Relaxed surfaces of VMn2Co3B3 (Pmma)

Miller indices refer to the conventional cell with roughly a = 9.9 Å, b = 2.9 Å, c = 5.8 Å. A slab's termination, or an adsorbate's site, needn't be the most stable one. Unless it was free, the lattice is the bulk crystal's, which may come from another functional.

A (311) slab (36 B, 36 Co, 24 Mn and 12 V atoms, net moment 110.5 μB), relaxed in r2SCAN:
108
Lattice="6.4885 0 0 -2.5578 12.6483 0 0 0 26.0415" pbc="T T F"
B 2.251 5.157 7.373
Co 3.594 6.652 7.392
B 4.877 0.721 7.553
Mn -0.082 2.294 7.622
B 0.995 9.247 7.624
Mn -1.126 8.58 7.728
V 2.027 11.227 7.805
Co 2.328 3.178 7.882
Co 0.354 4.745 7.864
Mn 1.198 7.103 8.03
Co -2.311 12.432 8.044
B 4.258 2.248 8.144
B -0.879 6.446 8.148
Co -0.36 10.877 8.079
Mn 2.795 0.679 8.174
V 4.382 4.55 8.161
B 4.151 10.429 8.363
Co 2.845 8.896 8.468
B 0.989 3.553 9.329
Co 2.293 5.137 9.413
B -0.353 7.587 9.543
B 0.931 11.78 9.562
Mn 5.067 0.696 9.702
Co 1.007 1.53 9.806
Co 5.513 3.135 9.816
Mn 4.037 6.941 9.754
V 0.751 9.557 9.774
Co 2.877 10.884 10.04
V 3.104 2.874 10.125
Mn -0.163 5.508 10.112
Co -1.678 9.286 10.052
Mn -1.166 11.731 10.233
B 4.236 4.831 10.343
B 2.935 0.65 10.367
B 2.843 8.885 10.54
Co 1.56 7.284 10.562
B -0.295 1.93 11.378
Co 1 3.521 11.374
B 4.812 5.988 11.617
B -0.374 10.165 11.59
Mn 1.169 11.728 11.728
Mn 2.715 5.326 11.839
V -0.543 7.925 11.777
Co 4.217 1.53 11.883
Co 3.614 12.578 11.884
Co 3.523 7.676 12.099
Co 1.566 9.27 12.124
V 1.785 1.277 12.201
Mn 5.037 3.876 12.172
Mn 4.011 10.121 12.273
B 2.924 3.218 12.373
B -0.945 11.689 12.418
Co 0.252 5.677 12.604
B 1.549 7.274 12.607
B 4.876 0.321 13.435
Co -0.315 1.918 13.438
B -1.675 8.554 13.624
B 3.502 4.377 13.669
V 4.64 6.318 13.841
Mn -0.143 10.122 13.768
Mn 1.389 3.719 13.87
Co 2.302 10.973 13.918
Co 0.345 12.567 13.942
Mn 3.711 2.269 14.202
Co 2.209 6.064 14.159
Co 0.254 7.666 14.157
Mn 2.699 8.515 14.313
V -2.077 12.318 14.265
B 1.613 1.606 14.425
B 4.242 10.078 14.451
Co 5.426 4.074 14.667
B 0.233 5.665 14.664
Co 4.866 0.311 15.48
B 1.025 11.358 15.501
B 2.19 2.764 15.699
B 3.491 6.945 15.674
Mn -1.454 8.513 15.809
Mn 0.101 2.087 15.929
V 3.322 4.721 15.916
Co 0.991 9.359 16.001
Co -0.942 10.957 15.99
Co 0.913 4.459 16.225
Co -1.07 6.065 16.235
Mn 2.388 0.654 16.287
Mn 1.359 6.899 16.34
V 3.117 10.686 16.267
B 0.291 0.008 16.498
B 2.937 8.463 16.479
Co 4.132 2.458 16.628
B 5.437 4.042 16.712
Co 1.023 11.347 17.573
B -0.283 9.815 17.678
B 0.817 1.149 17.894
V 2.044 3.045 17.88
B 2.167 5.347 17.898
Mn 3.631 6.916 17.868
Mn 5.228 0.491 18.011
Co -0.31 7.811 17.997
Co 4.228 9.366 17.962
Co -0.417 2.85 18.178
Co 4.098 4.417 18.159
V 1.841 9.016 18.237
Mn -1.494 11.663 18.314
Mn 0.019 5.301 18.419
B 2.873 10.996 18.417
B 1.548 6.874 18.489
Co 2.832 0.942 18.65
B 4.175 2.438 18.669

A (201) slab (18 B, 18 Co, 12 Mn and 6 V atoms, net moment 58.8 μB), relaxed in r2SCAN:
54
Lattice="2.9157 0 0 0 15.2746 0 0 0 24.751" pbc="T T F"
Co 1.458 1.048 7.322
Co 1.458 6.779 7.438
Mn 0 11.415 7.419
V 0 14.296 7.363
B 1.458 4.786 7.903
Co 1.458 9.335 7.912
Mn 0 3.2 8.094
B 1.458 12.865 8.184
B 0 7.91 8.275
B 0 0.819 8.731
B 1.458 11.239 9.035
Mn 0 5.698 9.12
Co 1.458 14.722 9.3
B 1.458 4.105 9.526
Co 1.458 1.946 9.723
Co 1.458 7.719 9.809
Mn 0 12.707 9.819
V 0 9.73 9.878
V 0 3.432 11.08
Mn 0 0.493 11.166
Co 1.458 5.5 11.179
Co 1.458 11.248 11.208
B 1.458 9.117 11.517
Co 1.458 13.752 11.675
B 1.458 1.962 11.942
Mn 0 7.517 11.865
B 0 12.381 12.162
B 0 5.217 12.589
B 1.458 0.361 12.809
Mn 0 10.081 12.886
Co 1.458 3.845 13.076
B 1.458 8.481 13.234
Co 1.458 6.35 13.543
Mn 0 1.83 13.585
Co 1.458 12.097 13.572
V 0 14.165 13.671
Mn 0 4.891 14.932
V 0 7.868 14.873
Co 1.458 9.878 14.942
Co 1.458 0.376 15.028
B 1.458 13.493 15.225
Co 1.458 2.876 15.451
Mn 0 11.899 15.631
B 1.458 6.359 15.716
B 0 1.503 16.02
B 0 9.687 16.476
B 1.458 4.732 16.567
Mn 0 14.398 16.657
Co 1.458 8.262 16.839
B 1.458 12.811 16.848
Mn 0 6.182 17.332
Co 1.458 10.818 17.313
Co 1.458 1.275 17.429
V 0 3.301 17.388

A (001) slab (12 B, 12 Co, 8 Mn and 4 V atoms, net moment 41.6 μB), relaxed in r2SCAN with the first 14 atoms held:
36
Lattice="2.9157 0 0 0 9.9457 0 0 0 24.9694" pbc="T T F"
B 1.458 0.855 10.271
B 1.458 4.118 10.271
B 1.458 5.828 10.916
B 1.458 9.091 10.916
V 0 7.459 11.462
Co 1.458 2.486 11.714
Mn 0 0.46 11.893
Mn 0 4.513 11.893
Co 1.458 6.198 13.076
Co 1.458 8.721 13.076
B 0 2.486 13.185
B 0 7.459 13.798
Co 1.458 1.225 13.907
Co 1.458 3.748 13.907
Co 1.458 6.14 7.352
Co 1.458 8.778 7.352
B 0 2.486 7.586
B 0 7.459 7.897
Co 1.458 1.208 8.026
Co 1.458 3.765 8.026
Mn 0 5.437 9.306
Mn 0 9.481 9.306
Co 1.458 7.459 9.453
V 0 2.486 9.745
Mn 0 5.421 15.065
Mn 0 9.498 15.065
Co 1.458 7.459 15.272
V 0 2.486 15.577
B 1.458 0.848 16.067
B 1.458 4.125 16.067
B 1.458 5.845 16.705
B 1.458 9.074 16.705
V 0 7.459 17.216
Co 1.458 2.486 17.521
Mn 0 0.429 17.662
Mn 0 4.544 17.662

A (211) slab (30 B, 30 Co, 20 Mn and 10 V atoms, net moment 92.7 μB), relaxed in r2SCAN with the first 33 atoms held:
90
Lattice="6.4885 0 0 2.6205 11.2274 0 0 0 25.9948" pbc="T T F"
Mn 6.339 3.333 10.947
Co 2.305 4.195 10.95
V 4.402 5.58 11.024
B 4.811 1.768 11.101
B 4.235 3.417 11.638
V 7.265 10.832 11.716
Co 0.253 0.989 11.79
Mn 2.707 1.851 11.793
B 6.121 8.896 11.895
Co 2.305 6.43 12.12
Co 4.832 10.642 12.077
Mn 4.017 8.28 12.22
B 7.494 4.859 12.402
B 2.863 10.345 12.645
Mn 6.339 6.923 12.827
Co 8.052 8.773 12.927
Co 5.524 4.561 12.97
B 4.235 6.307 13.152
Mn 5.029 2.125 13.254
Co 0.995 2.986 13.257
V 3.092 4.372 13.331
B 3.501 0.559 13.409
B 2.925 2.208 13.945
V 5.955 9.623 14.023
Mn 1.397 0.643 14.1
Co 8.052 11.008 14.097
B 4.811 7.687 14.202
Co 7.483 5.221 14.428
Co 3.522 9.434 14.385
Mn 2.707 7.072 14.527
B 6.184 3.65 14.709
B 8.041 9.136 14.953
Mn 5.029 5.714 15.135
B 6.209 0.012 7.426
Co 5.176 1.814 7.433
Co 4.923 8.83 7.627
Mn 6.726 10.795 7.638
B 3.571 7.348 7.871
Co 1.58 0.036 8.248
B 3.22 1.5 8.155
Mn 2.532 9.334 8.219
Co 1.661 7.011 8.435
B 6.923 8.747 8.44
Mn 1.255 4.546 8.647
Co 3.652 5.482 8.727
B 6.156 3.018 8.795
V 5.698 6.878 8.76
B 5.553 4.612 9.183
V 5.933 0.89 9.409
Co 1.583 2.171 9.384
Mn 4.056 3.041 9.442
B 7.448 10.11 9.591
Co 3.463 0.573 9.9
Co 3.602 7.665 9.892
Mn 5.347 9.486 9.91
B 2.299 6.092 10.094
B 1.518 0.325 10.324
Mn 7.647 8.151 10.518
Co 6.819 5.765 10.644
Co 2.867 9.986 10.636
B 5.548 7.523 10.856
Co 4.232 3.355 15.294
Co 6.745 7.568 15.253
B 2.918 5.104 15.459
Mn 3.725 0.914 15.56
Co 6.167 1.79 15.587
V 1.802 3.141 15.618
B 4.798 10.579 15.71
B 1.618 0.994 16.229
V 4.66 8.409 16.351
Co 6.725 9.799 16.406
Mn 2.663 10.661 16.367
B 3.456 6.448 16.538
Co 2.234 8.234 16.687
Co 6.21 4.028 16.774
Mn 1.372 5.837 16.876
B 4.887 2.545 17.16
Mn 3.691 4.481 17.446
Co 5.443 6.386 17.411
B 6.845 7.832 17.379
Co 2.914 2.162 17.515
B 1.586 3.84 17.686
Co 4.846 0.624 17.829
V 0.51 1.846 17.858
Mn 4.934 10.966 17.865
B 3.43 9.419 18.191
V 3.46 7.208 18.517
Co 5.412 8.664 18.493
B 2.827 11.017 18.491
Mn 7.763 9.489 18.648
